Relaxed crystal structures

ScHf5N6 (R-3m), relaxed in r2SCAN:
{"group": "R-3m", "cell": {"a": 3.177, "c": 47.654}, "sites": [["Sc", "3a", 0, 0, 0], ["Hf", "6c", 0, 0, 0.3882], ["Hf", "6c", 0, 0, 0.7773], ["Hf", "3b", 0, 0, 0.5], ["N", "6c", 0, 0, 0.6947], ["N", "6c", 0, 0, 0.0813], ["N", "6c", 0, 0, 0.1402]]}
